Relaxed structures from a DFT study of TaC (Fm-3m); in tension along [100]

They can include metastable forms, forms that only their symmetry keeps from distorting, and reference structures, such as a clean host or a free molecule. Many lattices were held, and may come from another functional.

The crystal (TaC), relaxed in r2SCAN with its tensile strain held at 1% and its other strains free:
{"group": "I4/mmm", "cell": {"a": 3.151, "c": 4.506}, "sites": [["C", "2b", 0, 0, 0.5], ["Ta", "2a", 0, 0, 0]]}

The crystal (TaC), relaxed in r2SCAN with its tensile strain held at 2.5% and its other strains free:
{"group": "I4/mmm", "cell": {"a": 3.144, "c": 4.573}, "sites": [["C", "2b", 0, 0, 0.5], ["Ta", "2a", 0, 0, 0]]}

The crystal (TaC), relaxed in r2SCAN with its tensile strain held at 5% and its other strains free:
{"group": "I4/mmm", "cell": {"a": 3.133, "c": 4.685}, "sites": [["C", "2b", 0, 0, 0.5], ["Ta", "2a", 0, 0, 0]]}

The crystal (TaC), relaxed in r2SCAN with its tensile strain held at 7.5% and its other strains free:
{"group": "I4/mmm", "cell": {"a": 3.123, "c": 4.796}, "sites": [["C", "2b", 0, 0, 0.5], ["Ta", "2a", 0, 0, 0]]}

The crystal (TaC), relaxed in r2SCAN with its tensile strain held at 10% and its other strains free:
{"group": "I4/mmm", "cell": {"a": 3.113, "c": 4.908}, "sites": [["C", "2b", 0, 0, 0.5], ["Ta", "2a", 0, 0, 0]]}

The crystal (TaC), relaxed in r2SCAN with its tensile strain held at 12.5% and its other strains free:
{"group": "I4/mmm", "cell": {"a": 3.104, "c": 5.019}, "sites": [["C", "2b", 0, 0, 0.5], ["Ta", "2a", 0, 0, 0]]}

The crystal (TaC), relaxed in r2SCAN with its tensile strain held at 17.5% and its other strains free:
{"group": "I4/mmm", "cell": {"a": 3.086, "c": 5.243}, "sites": [["C", "2b", 0, 0, 0.5], ["Ta", "2a", 0, 0, 0]]}

The crystal (TaC), relaxed in r2SCAN with its tensile strain held at 20% and its other strains free:
{"group": "I4/mmm", "cell": {"a": 3.078, "c": 5.354}, "sites": [["C", "2b", 0, 0, 0.5], ["Ta", "2a", 0, 0, 0]]}

The crystal (TaC), relaxed in r2SCAN with its tensile strain held at 15% and its other strains free:
{"group": "I4/mmm", "cell": {"a": 3.095, "c": 5.131}, "sites": [["C", "2b", 0, 0, 0.5], ["Ta", "2a", 0, 0, 0]]}

The crystal (TaC), relaxed in PBEsol with its tensile strain held at 1% and its other strains free:
{"group": "I4/mmm", "cell": {"a": 3.137, "c": 4.486}, "sites": [["C", "2b", 0, 0, 0.5], ["Ta", "2a", 0, 0, 0]]}

The crystal (TaC), relaxed in PBEsol with its tensile strain held at 2.5% and its other strains free:
{"group": "I4/mmm", "cell": {"a": 3.13, "c": 4.552}, "sites": [["C", "2b", 0, 0, 0.5], ["Ta", "2a", 0, 0, 0]]}

The crystal (TaC), relaxed in PBEsol with its tensile strain held at 5% and its other strains free:
{"group": "I4/mmm", "cell": {"a": 3.12, "c": 4.663}, "sites": [["C", "2b", 0, 0, 0.5], ["Ta", "2a", 0, 0, 0]]}

The crystal (TaC), relaxed in PBEsol with its tensile strain held at 7.5% and its other strains free:
{"group": "I4/mmm", "cell": {"a": 3.111, "c": 4.774}, "sites": [["C", "2b", 0, 0, 0.5], ["Ta", "2a", 0, 0, 0]]}

The crystal (TaC), relaxed in PBEsol with its tensile strain held at 10% and its other strains free:
{"group": "I4/mmm", "cell": {"a": 3.102, "c": 4.885}, "sites": [["C", "2b", 0, 0, 0.5], ["Ta", "2a", 0, 0, 0]]}

The crystal (TaC), relaxed in PBEsol with its tensile strain held at 12.5% and its other strains free:
{"group": "I4/mmm", "cell": {"a": 3.093, "c": 4.996}, "sites": [["C", "2b", 0, 0, 0.5], ["Ta", "2a", 0, 0, 0]]}

The crystal (TaC), relaxed in PBEsol with its tensile strain held at 17.5% and its other strains free:
{"group": "I4/mmm", "cell": {"a": 3.076, "c": 5.218}, "sites": [["C", "2b", 0, 0, 0.5], ["Ta", "2a", 0, 0, 0]]}

The crystal (TaC), relaxed in PBEsol with its tensile strain held at 20% and its other strains free:
{"group": "I4/mmm", "cell": {"a": 3.069, "c": 5.329}, "sites": [["C", "2b", 0, 0, 0.5], ["Ta", "2a", 0, 0, 0]]}

The crystal (TaC), relaxed in PBEsol with its tensile strain held at 15% and its other strains free:
{"group": "I4/mmm", "cell": {"a": 3.084, "c": 5.107}, "sites": [["C", "2b", 0, 0, 0.5], ["Ta", "2a", 0, 0, 0]]}

The crystal (TaC), relaxed in RPBE with its tensile strain held at 1% and its other strains free:
{"group": "I4/mmm", "cell": {"a": 3.175, "c": 4.541}, "sites": [["C", "2b", 0, 0, 0.5], ["Ta", "2a", 0, 0, 0]]}

The crystal (TaC), relaxed in RPBE with its tensile strain held at 2.5% and its other strains free:
{"group": "I4/mmm", "cell": {"a": 3.168, "c": 4.608}, "sites": [["C", "2b", 0, 0, 0.5], ["Ta", "2a", 0, 0, 0]]}

The crystal (TaC), relaxed in RPBE with its tensile strain held at 5% and its other strains free:
{"group": "I4/mmm", "cell": {"a": 3.157, "c": 4.721}, "sites": [["C", "2b", 0, 0, 0.5], ["Ta", "2a", 0, 0, 0]]}

The crystal (TaC), relaxed in RPBE with its tensile strain held at 7.5% and its other strains free:
{"group": "I4/mmm", "cell": {"a": 3.147, "c": 4.833}, "sites": [["C", "2b", 0, 0, 0.5], ["Ta", "2a", 0, 0, 0]]}

The crystal (TaC), relaxed in RPBE with its tensile strain held at 10% and its other strains free:
{"group": "I4/mmm", "cell": {"a": 3.137, "c": 4.945}, "sites": [["C", "2b", 0, 0, 0.5], ["Ta", "2a", 0, 0, 0]]}

The crystal (TaC), relaxed in RPBE with its tensile strain held at 12.5% and its other strains free:
{"group": "I4/mmm", "cell": {"a": 3.127, "c": 5.058}, "sites": [["C", "2b", 0, 0, 0.5], ["Ta", "2a", 0, 0, 0]]}

The crystal (TaC), relaxed in RPBE with its tensile strain held at 17.5% and its other strains free:
{"group": "I4/mmm", "cell": {"a": 3.11, "c": 5.282}, "sites": [["C", "2b", 0, 0, 0.5], ["Ta", "2a", 0, 0, 0]]}

The crystal (TaC), relaxed in RPBE with its tensile strain held at 20% and its other strains free:
{"group": "I4/mmm", "cell": {"a": 3.102, "c": 5.395}, "sites": [["C", "2b", 0, 0, 0.5], ["Ta", "2a", 0, 0, 0]]}

The crystal (TaC), relaxed in RPBE with its tensile strain held at 15% and its other strains free:
{"group": "I4/mmm", "cell": {"a": 3.118, "c": 5.17}, "sites": [["C", "2b", 0, 0, 0.5], ["Ta", "2a", 0, 0, 0]]}
